Relaxed structures from a DFT study of these cases:
- HfCl4 adsorbed on a full inhibitor layer of butanethiol (bound by BuSH + OH* → C4H9S* + H2O; 5.2 per nm²) on amorphous InGaZnO4 with 6.9 OH per nm²
- the reaction [C4H9S]* + HfCl4 → Cl* + [C4H9S]HfCl3 at a full inhibitor layer of butanethiol (bound by BuSH + OH* → C4H9S* + H2O; 5.2 per nm²) on amorphous InGaZnO4 with 6.9 OH per nm²
- the reaction HfCl4 → HfCl3* + Cl* at a full inhibitor layer of butanethiol (bound by BuSH + OH* → C4H9S* + H2O; 5.2 per nm²) on amorphous InGaZnO4 with 6.9 OH per nm²
- the reaction O-H* + HfCl4 → O-HfCl3* + HCl at a full inhibitor layer of butanethiol (bound by BuSH + OH* → C4H9S* + H2O; 5.2 per nm²) on amorphous InGaZnO4 with 6.9 OH per nm²
- HfCl4 adsorbed on a full inhibitor layer of butanethiol (bound by BuSH + OH* → C4H9S* + H2O; 5.2 per nm²), less one molecule per cell, on amorphous InGaZnO4 with 6.9 OH per nm²
- the reaction HfCl4 → HfCl3* + Cl* at a full inhibitor layer of butanethiol (bound by BuSH + OH* → C4H9S* + H2O; 5.2 per nm²), less one molecule per cell, on amorphous InGaZnO4 with 6.9 OH per nm²
- the reaction O-H* + HfCl4 → O-HfCl3* + HCl at a full inhibitor layer of butanethiol (bound by BuSH + OH* → C4H9S* + H2O; 5.2 per nm²), less one molecule per cell, on amorphous InGaZnO4 with 6.9 OH per nm²
- the reaction [C4H9S]* + HfCl4 → Cl* + [C4H9S]HfCl3 at a full inhibitor layer of butanethiol (bound by BuSH + OH* → C4H9S* + H2O; 5.2 per nm²), less one molecule per cell, on amorphous InGaZnO4 with 6.9 OH per nm²

They can include metastable forms and reference structures, such as a clean host or a free molecule. Learned potentials proposed many of the starting structures, and made any amorphous part.

A slab (C24Cl4Ga12H62HfIn12O49S6Zn12), relaxed in r2SCAN+rVV10 with the first 49 atoms held:
182
Lattice="10.829 0 0 0.3179 10.7511 0 0 0 35" pbc="T T F"
H 6.159 1.301 6.038
H 9.985 6.903 6
O 6.706 1.677 6.732
H 1.831 8.44 6.737
O 10.09 6.826 6.95
O 8.868 9.608 7.05
H 6.772 5.285 7.134
O 2.513 8.651 7.381
H 3.297 10.146 7.561
Zn 3.717 7.121 7.902
Zn 6.086 3.032 8.03
O 6.423 4.947 7.963
O 2.601 5.678 8.016
In 7.698 0.346 8.124
Zn 0.766 6.134 8.088
Ga 9.493 8.29 8.071
O 3.888 10.652 8.162
O 5.386 7.717 8.442
O 4.489 2.702 9.114
O 0.259 7.92 9.051
O 1.716 3.176 9.243
Zn 1.709 9.127 9.236
Ga 4.83 9.322 9.173
O 7.258 2.042 9.269
In 2.622 1.39 9.402
H 9.552 5.044 9.396
O 10.501 5.272 9.447
O 6.345 10.305 9.376
O 8.415 7.617 9.45
In 3.377 4.463 9.578
In 6.727 6.307 9.645
O 9.246 10.389 9.787
O 0.994 0.127 9.881
O 3.435 8.629 10.243
In 5.629 1.426 10.6
O 8.09 4.944 10.619
O 4.987 5.459 10.582
Ga 10.218 0.599 10.681
O 9.913 2.411 10.734
Zn 8.079 2.971 10.749
In 10.23 7.105 10.838
In 7.68 9.351 10.783
In 0.573 3.853 10.89
O 3.678 0.929 11.12
O 2.184 5.177 11.183
Zn 4.381 7.154 11.381
O 6.287 7.765 11.385
O 6.467 2.804 11.964
Zn 2.419 8.977 11.968
O 0.608 8.488 11.775
O 6.665 0.143 11.965
O 10.363 5.412 12.184
Zn 5.662 4.576 12.321
O 8.817 8.275 12.286
O 1.536 2.333 12.361
O 10.002 0.301 12.528
Ga 8.655 4.89 12.64
Ga 2.975 1.223 12.775
O 3.358 7.432 12.954
Ga 10.269 9.275 12.985
Ga 7.13 7.615 13.126
In 2.381 5.469 13.225
O 7.07 5.742 13.159
O 2.755 10.288 13.348
O 8.721 3.057 13.432
In 10.645 2.151 13.53
In 6.733 1.415 13.559
O 4.188 4.535 13.679
O 4.425 1.603 13.857
O 5.969 8.855 13.982
Zn 4.08 8.813 14.185
H 0.962 7.453 14.43
O 0.755 3.858 14.603
O 1.265 6.52 14.623
O 11.057 8.911 14.574
Ga 4.568 3.159 14.843
O 9.068 5.183 14.791
O 8.147 7.957 14.855
O 7.69 0.196 15.007
O 6.433 2.988 15.001
Zn 1.658 10.176 15.047
O 0.281 1.025 15.302
Ga 8.155 3.588 15.307
Ga 7.057 9.403 15.392
Ga 10.862 5.416 15.465
Ga 8.302 6.495 15.904
Zn 9.099 0.755 16.228
Zn 10.281 8.56 16.271
S 3.399 9.385 16.295
O 9.279 2.663 16.398
H 2.65 7.073 16.354
In 0.712 2.716 16.503
O 9.974 6.76 16.633
S 3.377 2.645 16.736
C 3.214 7.701 17.04
O 0.758 4.738 17.071
S 6.893 5.275 17.079
H 4.248 7.343 17.09
H 6.36 0.821 17.32
H 4.197 4.735 17.643
S 6.673 9.149 17.55
S 10.54 10.164 17.759
H 0.352 5.071 17.887
H 4.867 0.214 18.036
C 3.587 3.928 18.049
C 5.956 0.131 18.066
H 2.592 4.322 18.243
C 2.6 7.697 18.425
H 1.541 7.975 18.376
H 8.58 6.245 18.53
C 7.819 5.479 18.675
H 2.618 6.654 18.764
H 8.326 4.532 18.865
Cl 0.633 2.254 19.089
H 5.276 3.196 19.151
H 10.224 8.271 19.159
H 8.772 9.272 19.155
C 9.858 9.298 19.242
H 3.138 9.623 19.214
C 4.199 3.331 19.302
H 4.406 8.418 19.319
H 7.588 0.413 19.447
C 6.495 0.453 19.448
H 6.127 6.571 19.417
C 3.327 8.567 19.44
H 3.776 2.337 19.49
H 6.244 1.497 19.658
C 6.868 5.856 19.793
H 6.327 4.968 20.119
Cl 0.352 5.563 20.062
H 4.261 5.233 20.332
H 6.53 9.29 20.393
C 3.938 4.205 20.524
C 10.345 9.936 20.527
H 0.599 10.09 20.482
H 5.15 10.364 20.501
H 9.586 0.179 20.645
H 8.118 7.378 20.61
C 6.243 10.335 20.561
H 2.857 4.258 20.685
C 2.92 8.259 20.875
C 7.601 6.485 20.97
H 1.84 8.343 21.009
Cl 8.549 2.767 21.085
Hf 10.758 3.523 21.246
H 3.197 7.239 21.152
H 8.381 5.811 21.335
H 10.399 8.054 21.579
H 3.397 8.943 21.581
H 5.694 3.61 21.666
C 9.998 9.062 21.732
C 4.606 3.654 21.773
H 5.851 7.491 21.771
H 8.912 8.949 21.796
C 6.367 0.029 21.949
H 7.455 0.043 22.037
H 4.249 2.641 21.969
S 1.515 1.927 22.134
C 6.663 6.843 22.114
H 6.016 1.04 22.164
H 6.214 5.947 22.544
H 4.38 4.265 22.649
H 6.293 10.114 22.72
H 7.195 7.365 22.912
C 10.527 9.64 23.035
H 0.786 9.733 23.003
H 10.124 10.64 23.213
Cl 10.524 4.695 23.268
C 1.918 2.284 23.894
H 10.262 9.007 23.883
H 2.905 1.839 24.048
H 2.013 3.363 24.01
H 10.745 2.092 24.638
H 0.874 0.627 24.777
C 0.914 1.715 24.879
C 1.263 2.088 26.317
H 1.275 3.179 26.41
H 2.279 1.747 26.547
H 10.093 1.841 27.116
H 0.276 0.405 27.262
C 0.281 1.496 27.318
H 0.532 1.777 28.341

A slab (C20ClGa12H53In12O49S5Zn12), relaxed in r2SCAN+rVV10 with the first 49 atoms held:
164
Lattice="10.829 0 0 0.3179 10.7511 0 0 0 35" pbc="T T F"
H 6.159 1.301 6.038
H 9.985 6.903 6
O 6.706 1.677 6.732
H 1.831 8.44 6.737
O 10.09 6.826 6.95
O 8.868 9.608 7.05
H 6.772 5.285 7.134
O 2.513 8.651 7.381
H 3.297 10.146 7.561
Zn 3.717 7.121 7.902
Zn 6.086 3.032 8.03
O 6.423 4.947 7.963
O 2.601 5.678 8.016
In 7.698 0.346 8.124
Zn 0.766 6.134 8.088
Ga 9.493 8.29 8.071
O 3.888 10.652 8.162
O 5.386 7.717 8.442
O 4.489 2.702 9.114
O 0.259 7.92 9.051
O 1.716 3.176 9.243
Zn 1.709 9.127 9.236
Ga 4.83 9.322 9.173
O 7.258 2.042 9.269
In 2.622 1.39 9.402
H 9.552 5.044 9.396
O 10.501 5.272 9.447
O 6.345 10.305 9.376
O 8.415 7.617 9.45
In 3.377 4.463 9.578
In 6.727 6.307 9.645
O 9.246 10.389 9.787
O 0.994 0.127 9.881
O 3.435 8.629 10.243
In 5.629 1.426 10.6
O 8.09 4.944 10.619
O 4.987 5.459 10.582
Ga 10.218 0.599 10.681
O 9.913 2.411 10.734
Zn 8.079 2.971 10.749
In 10.23 7.105 10.838
In 7.68 9.351 10.783
In 0.573 3.853 10.89
O 3.678 0.929 11.12
O 2.184 5.177 11.183
Zn 4.381 7.154 11.381
O 6.287 7.765 11.385
O 6.467 2.804 11.964
Zn 2.419 8.977 11.968
O 0.604 8.505 11.75
O 6.626 0.124 11.965
O 10.364 5.432 12.193
Zn 5.656 4.576 12.32
O 8.808 8.28 12.308
O 1.554 2.354 12.377
O 10.012 0.307 12.526
Ga 8.644 4.908 12.58
Ga 2.976 1.215 12.78
O 3.344 7.428 12.952
Ga 10.278 9.282 12.978
O 7.076 5.745 13.149
Ga 7.136 7.611 13.137
In 2.37 5.483 13.226
O 8.759 3.094 13.353
O 2.769 10.279 13.361
In 10.669 2.148 13.549
In 6.642 1.39 13.561
O 4.183 4.553 13.66
O 4.419 1.626 13.87
O 5.957 8.802 14.014
Zn 4.056 8.767 14.226
H 0.938 7.408 14.452
O 1.228 6.47 14.645
O 11.066 8.877 14.553
O 0.694 3.816 14.684
Ga 4.563 3.202 14.85
O 7.674 0.182 14.943
O 8.988 5.172 14.883
O 8.169 7.95 14.939
O 6.435 3.028 14.992
Zn 1.635 10.171 15.059
Ga 8.194 3.513 15.171
O 0.252 1.004 15.293
Ga 7.053 9.394 15.398
Ga 10.816 5.38 15.52
Ga 8.245 6.462 16.017
Zn 9.071 0.734 16.195
Zn 10.137 8.518 16.174
S 3.343 9.366 16.32
O 9.213 2.631 16.368
In 0.663 2.656 16.596
H 2.16 7.267 16.618
S 3.393 2.722 16.721
O 9.946 6.728 16.689
H 6.227 0.976 16.884
O 0.687 4.724 17.148
H 3.863 7.176 17.086
C 2.949 7.772 17.17
S 6.718 5.613 17.336
S 6.579 9.387 17.544
H 4.394 4.684 17.703
S 10.464 10.103 17.677
C 5.926 0.436 17.784
H 4.843 0.536 17.874
H 0.163 5.016 17.901
C 3.569 4.04 18
H 2.646 4.615 17.965
C 2.575 7.958 18.631
H 1.732 8.654 18.709
H 8.611 5.733 18.847
H 7.708 0.864 18.931
C 7.576 6.075 18.905
C 6.624 1.015 19.002
Cl 0.643 2.145 18.962
H 6.477 2.101 18.969
H 2.214 6.985 18.992
H 7.575 7.165 18.965
H 8.629 9.451 19.104
H 9.996 8.334 19.189
H 4.064 9.409 19.167
C 9.714 9.391 19.194
C 3.788 3.44 19.383
H 4.573 7.754 19.389
H 3.282 2.474 19.453
H 4.854 3.26 19.55
C 3.719 8.431 19.516
H 6.932 4.391 20.081
C 6.879 5.485 20.114
H 5.818 5.753 20.095
C 6.092 0.474 20.322
H 5 0.583 20.329
H 2.166 4.5 20.285
H 9.633 0.396 20.412
H 3.705 5.338 20.416
H 0.506 10.09 20.418
H 6.606 10.148 20.384
C 10.241 10.092 20.431
C 3.234 4.349 20.475
C 3.328 8.513 20.984
H 2.517 9.232 21.133
H 8.573 5.724 21.419
C 7.513 6.004 21.401
H 7.485 7.1 21.39
H 2.982 7.545 21.357
H 7.77 1.106 21.547
C 6.682 1.19 21.528
H 6.436 2.254 21.498
H 4.168 8.83 21.606
H 10.018 8.366 21.7
C 9.74 9.427 21.708
H 8.644 9.456 21.729
H 2.92 2.789 21.935
C 3.429 3.754 21.861
H 4.487 3.588 22.075
H 6.297 0.787 22.467
H 3.029 4.404 22.642
H 5.758 5.766 22.649
H 6.872 4.399 22.712
C 6.815 5.488 22.651
H 9.72 0.406 22.98
H 0.561 10.029 22.976
C 10.3 10.097 22.955
H 7.268 5.895 23.556
H 9.918 9.636 23.867

A molecule (C4Cl3H9HfS), relaxed in r2SCAN+rVV10:
18
C4Cl3H9HfS
C -1.544 -0.392 2.451
C -0.543 0.328 1.557
C -0.833 0.11 0.075
C 0.165 0.84 -0.805
S -0.16 0.579 -2.605
H -1.327 -0.225 3.506
H -2.561 -0.044 2.259
H -1.522 -1.469 2.272
H 0.47 -0.023 1.78
H -0.555 1.4 1.776
H -0.804 -0.959 -0.157
H -1.842 0.457 -0.167
H 1.187 0.522 -0.528
H 0.153 1.918 -0.643
Hf 1.941 -0.501 -2.662
Cl 1.925 -2.285 -1.175
Cl 2.224 -1.256 -4.82
Cl 3.624 1.001 -2.116

A slab (C20Cl4Ga12H54HfIn12O50S5Zn12), relaxed in r2SCAN+rVV10 with the first 49 atoms held:
170
Lattice="10.829 0 0 0.3179 10.7511 0 0 0 35" pbc="T T F"
H 6.159 1.301 6.038
H 9.985 6.903 6
O 6.706 1.677 6.732
H 1.831 8.44 6.737
O 10.09 6.826 6.95
O 8.868 9.608 7.05
H 6.772 5.285 7.134
O 2.513 8.651 7.381
H 3.297 10.146 7.561
Zn 3.717 7.121 7.902
Zn 6.086 3.032 8.03
O 6.423 4.947 7.963
O 2.601 5.678 8.016
In 7.698 0.346 8.124
Zn 0.766 6.134 8.088
Ga 9.493 8.29 8.071
O 3.888 10.652 8.162
O 5.386 7.717 8.442
O 4.489 2.702 9.114
O 0.259 7.92 9.051
O 1.716 3.176 9.243
Zn 1.709 9.127 9.236
Ga 4.83 9.322 9.173
O 7.258 2.042 9.269
In 2.622 1.39 9.402
H 9.552 5.044 9.396
O 10.501 5.272 9.447
O 6.345 10.305 9.376
O 8.415 7.617 9.45
In 3.377 4.463 9.578
In 6.727 6.307 9.645
O 9.246 10.389 9.787
O 0.994 0.127 9.881
O 3.435 8.629 10.243
In 5.629 1.426 10.6
O 8.09 4.944 10.619
O 4.987 5.459 10.582
Ga 10.218 0.599 10.681
O 9.913 2.411 10.734
Zn 8.079 2.971 10.749
In 10.23 7.105 10.838
In 7.68 9.351 10.783
In 0.573 3.853 10.89
O 3.678 0.929 11.12
O 2.184 5.177 11.183
Zn 4.381 7.154 11.381
O 6.287 7.765 11.385
O 6.467 2.804 11.964
Zn 2.419 8.977 11.968
O 0.575 8.503 11.821
O 6.585 0.109 11.962
O 1.517 2.231 12.215
O 10.332 5.507 12.199
Zn 5.635 4.573 12.345
O 8.768 8.293 12.365
O 9.967 0.312 12.53
Ga 8.615 4.946 12.471
Ga 2.955 1.196 12.766
O 3.312 7.389 12.943
Ga 10.24 9.29 13.039
O 7.111 5.737 13.197
Ga 7.133 7.595 13.156
In 2.306 5.459 13.256
O 2.753 10.267 13.339
O 8.833 3.279 13.388
In 10.686 2.189 13.457
In 6.523 1.357 13.576
O 4.186 4.595 13.676
O 4.377 1.679 13.854
O 5.96 8.687 14.1
O 0.875 4 14.162
Zn 4.037 8.599 14.282
H 0.814 7.503 14.576
O 1.144 6.576 14.732
O 10.932 8.972 14.696
O 7.613 0.107 14.84
Ga 4.549 3.252 14.876
O 6.435 3.032 14.985
Zn 1.611 10.211 15.002
O 0.321 1.11 15.194
Ga 8.172 3.573 15.17
Ga 10.839 5.203 15.219
O 8.229 7.929 15.16
O 8.976 5.263 15.306
Ga 7.023 9.363 15.478
Zn 9.118 0.701 15.875
O 9.239 2.563 16.22
S 3.357 9.536 16.221
Zn 9.896 8.543 16.278
Ga 8.065 6.503 16.379
S 3.326 2.641 16.663
In 0.573 2.448 16.81
O 0.587 4.613 16.868
S 5.988 6.149 17.036
H 2.011 7.663 16.989
O 10.059 10.214 17.199
H 6.974 1.034 17.378
C 2.776 8.298 17.44
O 9.439 7.081 17.519
H 10.776 4.762 17.584
H 3.65 7.679 17.632
S 6.64 9.445 17.64
H 4.116 4.63 17.762
H 5.337 0.846 17.999
H 9.575 10.145 18.034
C 6.359 0.477 18.091
C 3.556 3.763 18.105
H 2.56 4.104 18.388
H 1.287 9.406 18.524
H 2.745 0.235 18.588
Cl 8.793 4.405 18.646
C 2.286 8.994 18.7
C 6.182 6.291 18.877
H 5.335 3.047 19.07
H 7.043 6.948 19.062
H 4.237 9.812 19.128
S 0.895 2.272 19.178
C 3.189 10.106 19.224
H 3.938 2 19.277
C 4.255 3.046 19.252
H 6.415 5.299 19.257
H 4.077 6.34 19.35
H 4.842 7.918 19.276
H 9.389 1.739 19.36
C 6.898 0.633 19.507
Hf 9.634 6.553 19.489
H 2.171 8.223 19.467
H 7.913 0.236 19.551
H 10.429 0.309 19.556
C 4.991 6.889 19.602
H 6.976 1.705 19.727
C 10.295 1.351 19.828
Cl 1.021 5.948 19.831
Cl 9.674 8.853 20.113
H 6.246 9.65 20.327
H 4.052 4.769 20.512
H 5.068 0.399 20.594
C 3.94 3.691 20.598
C 6.383 10.706 20.585
C 2.86 10.475 20.667
H 2.884 3.517 20.829
H 2.785 0.767 20.882
H 1.794 10.344 20.866
C 5.226 6.865 21.117
C 10.211 1.493 21.343
H 8.746 3.062 21.375
H 10.395 3.632 21.442
H 5.693 5.92 21.404
H 5.962 7.635 21.369
H 3.405 9.855 21.379
H 5.882 3.333 21.501
Cl 8.542 6.075 21.539
H 3.387 7.931 21.589
H 9.529 0.714 21.703
C 4.822 3.189 21.731
H 0.357 1.271 21.788
C 9.726 2.852 21.819
H 4.665 2.126 21.922
H 3.292 6.202 21.858
C 3.955 7.066 21.931
C 6.694 0.052 21.968
H 7.932 10.217 22.018
H 6.939 1.087 22.22
H 4.612 3.726 22.659
H 6.336 10.424 22.737
H 4.193 7.215 22.985
C 9.636 2.934 23.335
H 8.951 2.179 23.73
H 9.279 3.914 23.656
H 10.613 2.763 23.795

A slab (C20Cl4Ga12H54HfIn12O50S5Zn12), relaxed in r2SCAN+rVV10 with the first 49 atoms held:
170
Lattice="10.829 0 0 0.3179 10.7511 0 0 0 35" pbc="T T F"
H 6.159 1.301 6.038
H 9.985 6.903 6
O 6.706 1.677 6.732
H 1.831 8.44 6.737
O 10.09 6.826 6.95
O 8.868 9.608 7.05
H 6.772 5.285 7.134
O 2.513 8.651 7.381
H 3.297 10.146 7.561
Zn 3.717 7.121 7.902
Zn 6.086 3.032 8.03
O 6.423 4.947 7.963
O 2.601 5.678 8.016
In 7.698 0.346 8.124
Zn 0.766 6.134 8.088
Ga 9.493 8.29 8.071
O 3.888 10.652 8.162
O 5.386 7.717 8.442
O 4.489 2.702 9.114
O 0.259 7.92 9.051
O 1.716 3.176 9.243
Zn 1.709 9.127 9.236
Ga 4.83 9.322 9.173
O 7.258 2.042 9.269
In 2.622 1.39 9.402
H 9.552 5.044 9.396
O 10.501 5.272 9.447
O 6.345 10.305 9.376
O 8.415 7.617 9.45
In 3.377 4.463 9.578
In 6.727 6.307 9.645
O 9.246 10.389 9.787
O 0.994 0.127 9.881
O 3.435 8.629 10.243
In 5.629 1.426 10.6
O 8.09 4.944 10.619
O 4.987 5.459 10.582
Ga 10.218 0.599 10.681
O 9.913 2.411 10.734
Zn 8.079 2.971 10.749
In 10.23 7.105 10.838
In 7.68 9.351 10.783
In 0.573 3.853 10.89
O 3.678 0.929 11.12
O 2.184 5.177 11.183
Zn 4.381 7.154 11.381
O 6.287 7.765 11.385
O 6.467 2.804 11.964
Zn 2.419 8.977 11.968
O 0.577 8.498 11.824
O 6.578 0.105 11.964
O 1.516 2.223 12.208
O 10.334 5.504 12.199
Zn 5.637 4.575 12.343
O 8.77 8.292 12.365
O 9.959 0.305 12.527
Ga 8.616 4.948 12.472
Ga 2.957 1.197 12.768
O 3.32 7.396 12.948
Ga 10.244 9.285 13.043
O 7.112 5.74 13.194
Ga 7.13 7.599 13.153
In 2.315 5.463 13.253
O 2.763 10.263 13.339
In 10.68 2.182 13.443
O 8.826 3.27 13.375
In 6.526 1.359 13.575
O 4.19 4.594 13.676
O 4.372 1.681 13.866
O 5.963 8.692 14.1
O 0.89 3.984 14.161
Zn 4.039 8.626 14.283
H 0.818 7.502 14.577
O 1.152 6.572 14.728
O 10.945 8.961 14.697
O 7.607 0.111 14.848
Ga 4.553 3.255 14.881
O 6.437 3.03 14.986
Zn 1.625 10.204 15.01
O 0.312 1.092 15.171
Ga 8.174 3.574 15.16
Ga 10.848 5.197 15.2
O 8.234 7.939 15.16
O 8.986 5.264 15.269
Ga 7.021 9.364 15.484
Zn 9.115 0.706 15.878
O 9.249 2.569 16.204
S 3.375 9.558 16.243
Zn 9.901 8.547 16.28
Ga 8.082 6.497 16.354
S 3.324 2.674 16.681
In 0.593 2.45 16.763
O 0.569 4.61 16.862
H 2.039 7.649 16.905
S 6.008 6.095 16.996
O 10.022 10.213 17.204
H 6.818 1.049 17.38
C 2.741 8.307 17.422
H 10.714 4.736 17.543
O 9.457 7.068 17.502
S 6.609 9.43 17.642
H 3.611 7.714 17.7
H 4.029 4.699 17.783
H 5.193 0.776 18.008
H 9.544 10.148 18.043
C 6.235 0.462 18.097
C 3.481 3.82 18.117
H 1.238 9.571 18.31
H 2.466 4.13 18.358
Cl 8.8 4.407 18.563
C 2.111 8.986 18.623
C 6.238 6.202 18.832
H 2.91 0.055 18.91
H 9.307 1.858 19.023
H 7.132 6.816 19.006
S 0.884 1.999 19.094
H 5.235 3.167 19.179
H 6.434 5.198 19.2
H 3.873 2.067 19.304
C 4.147 3.127 19.299
H 5.013 7.892 19.258
H 1.738 8.192 19.27
H 4.156 6.364 19.4
C 3.039 9.869 19.443
H 7.812 0.333 19.544
C 6.768 0.649 19.511
Hf 9.652 6.524 19.474
C 5.112 6.862 19.596
H 4.007 9.381 19.56
H 6.765 1.722 19.736
C 10.058 1.584 19.762
Cl 1.029 5.9 19.843
H 10.032 0.503 19.904
Cl 9.536 8.812 20.126
H 6.31 9.583 20.347
H 4.962 0.228 20.597
C 3.726 3.726 20.639
H 3.846 4.81 20.626
C 6.323 10.65 20.594
H 1.463 10.64 20.697
H 2.656 3.542 20.774
C 2.432 10.158 20.806
H 9.905 3.382 20.924
C 9.799 2.306 21.075
C 5.436 6.829 21.09
H 8.749 2.136 21.346
H 6.373 7.366 21.26
H 2.743 0.07 21.406
H 5.635 5.797 21.395
H 2.274 9.237 21.369
Cl 8.689 5.866 21.539
H 5.585 3.314 21.684
C 4.511 3.141 21.803
H 3.369 6.981 21.751
H 4.258 8.504 21.79
H 0.911 1.993 21.95
H 4.356 2.063 21.88
C 6.621 0.082 21.974
C 4.344 7.431 21.958
H 7.971 10.474 21.99
C 10.688 1.868 22.231
H 6.628 1.134 22.269
H 10.545 0.798 22.42
H 6.383 10.279 22.732
H 4.206 3.59 22.75
H 4.565 7.279 23.016
H 10.565 3.733 23.325
C 10.398 2.667 23.495
H 9.358 2.545 23.805
H 0.205 2.351 24.323

A slab (C20Ga12H54In12O50S5Zn12), relaxed in r2SCAN+rVV10 with the first 49 atoms held:
165
Lattice="10.829 0 0 0.3179 10.7511 0 0 0 32.5" pbc="T T F"
H 6.159 1.301 6.038
H 9.985 6.903 6
O 6.706 1.677 6.732
H 1.831 8.44 6.737
O 10.09 6.826 6.95
O 8.868 9.608 7.05
H 6.772 5.285 7.134
O 2.513 8.651 7.381
H 3.297 10.146 7.561
Zn 3.717 7.121 7.902
Zn 6.086 3.032 8.03
O 6.423 4.947 7.963
O 2.601 5.678 8.016
In 7.698 0.346 8.124
Zn 0.766 6.134 8.088
Ga 9.493 8.29 8.071
O 3.888 10.652 8.162
O 5.386 7.717 8.442
O 4.489 2.702 9.114
O 0.259 7.92 9.051
O 1.716 3.176 9.243
Zn 1.709 9.127 9.236
Ga 4.83 9.322 9.173
O 7.258 2.042 9.269
In 2.622 1.39 9.402
H 9.552 5.044 9.396
O 10.501 5.272 9.447
O 6.345 10.305 9.376
O 8.415 7.617 9.45
In 3.377 4.463 9.578
In 6.727 6.307 9.645
O 9.246 10.389 9.787
O 0.994 0.127 9.881
O 3.435 8.629 10.243
In 5.629 1.426 10.6
O 8.09 4.944 10.619
O 4.987 5.459 10.582
Ga 10.218 0.599 10.681
O 9.913 2.411 10.734
Zn 8.079 2.971 10.749
In 10.23 7.105 10.838
In 7.68 9.351 10.783
In 0.573 3.853 10.89
O 3.678 0.929 11.12
O 2.184 5.177 11.183
Zn 4.381 7.154 11.381
O 6.287 7.765 11.385
O 6.467 2.804 11.964
Zn 2.419 8.977 11.968
O 0.605 8.479 11.785
O 6.62 0.121 11.959
O 10.372 5.423 12.195
Zn 5.673 4.579 12.314
O 8.803 8.278 12.322
O 1.547 2.373 12.38
O 10.008 0.29 12.519
Ga 8.655 4.904 12.6
Ga 2.968 1.228 12.774
O 3.342 7.437 12.951
Ga 10.275 9.271 13.002
Ga 7.129 7.609 13.148
In 2.389 5.5 13.216
O 7.088 5.743 13.158
O 8.756 3.106 13.381
O 2.749 10.292 13.351
In 10.651 2.158 13.529
In 6.625 1.384 13.559
O 4.195 4.567 13.652
O 4.408 1.634 13.857
O 5.93 8.787 14.021
Zn 4.036 8.778 14.224
H 0.947 7.37 14.499
O 11.054 8.862 14.594
O 1.256 6.436 14.68
Ga 4.577 3.211 14.839
O 0.687 3.764 14.758
O 7.599 0.16 14.942
O 9.033 5.178 14.902
O 6.441 3.019 14.961
O 8.121 7.935 14.967
Zn 1.612 10.193 15.032
O 0.155 0.966 15.237
Ga 8.177 3.54 15.226
Ga 7 9.385 15.421
Ga 10.846 5.349 15.568
Ga 8.288 6.466 16.044
Zn 9.103 0.737 16.073
Zn 10.117 8.555 16.211
S 3.328 9.434 16.301
O 9.176 2.622 16.425
H 2.354 7.227 16.546
In 0.638 2.596 16.613
S 3.416 2.741 16.693
O 9.991 6.753 16.714
H 6.423 0.924 17.227
O 0.619 4.672 17.237
C 2.907 7.888 17.212
S 6.792 5.405 17.262
O 9.628 10.012 17.307
H 4.055 4.956 17.429
H 3.877 7.434 17.435
S 6.532 9.276 17.594
H 8.763 9.765 17.692
C 3.587 4.102 17.916
H 10.944 5.095 17.941
C 5.986 0.309 18.018
H 4.91 0.502 18.027
H 2.573 4.385 18.192
H 1.232 8.744 18.278
H 8.79 4.782 18.474
C 2.142 8.166 18.493
S 0.989 1.345 18.674
H 5.39 3.375 18.819
C 7.836 5.223 18.771
H 8.449 7.274 18.842
H 1.81 7.196 18.89
H 9.472 1.876 18.95
C 4.377 3.654 19.127
H 3.29 9.858 19.136
H 7.684 0.354 19.342
C 6.621 0.619 19.364
H 7.316 4.481 19.381
H 6.582 1.706 19.513
H 3.912 2.753 19.545
C 8.017 6.53 19.518
C 2.961 8.899 19.547
C 10.314 1.767 19.636
H 10.699 3.866 19.831
H 4.938 5.631 19.766
H 7.036 6.921 19.811
H 3.868 8.32 19.759
C 4.43 4.753 20.183
H 10.108 0.898 20.269
H 3.407 5.075 20.415
H 9.9 6.033 20.428
H 6.289 9.599 20.397
C 10.474 3.017 20.489
C 6.268 10.685 20.546
H 4.891 0.219 20.572
H 1.283 9.738 20.616
C 8.917 6.404 20.74
H 9.496 8.49 20.779
C 2.173 9.139 20.825
H 9.509 3.24 20.966
H 1.673 2.656 21.07
H 6.146 3.975 21.268
H 1.844 8.196 21.273
H 8.512 5.654 21.429
C 5.12 4.301 21.463
C 9.08 7.738 21.455
C 0.728 2.92 21.554
H 2.767 9.674 21.569
H 1.151 5.044 21.675
H 8.116 8.111 21.811
C 6.622 0.288 21.865
H 4.59 3.457 21.911
H 7.992 10.744 21.857
H 6.584 1.366 22.045
H 0.488 2.096 22.236
H 5.162 5.103 22.203
C 0.889 4.215 22.34
H 9.747 7.656 22.315
H 6.46 10.543 22.71
H 10.791 4.489 22.85
H 1.674 4.135 23.093
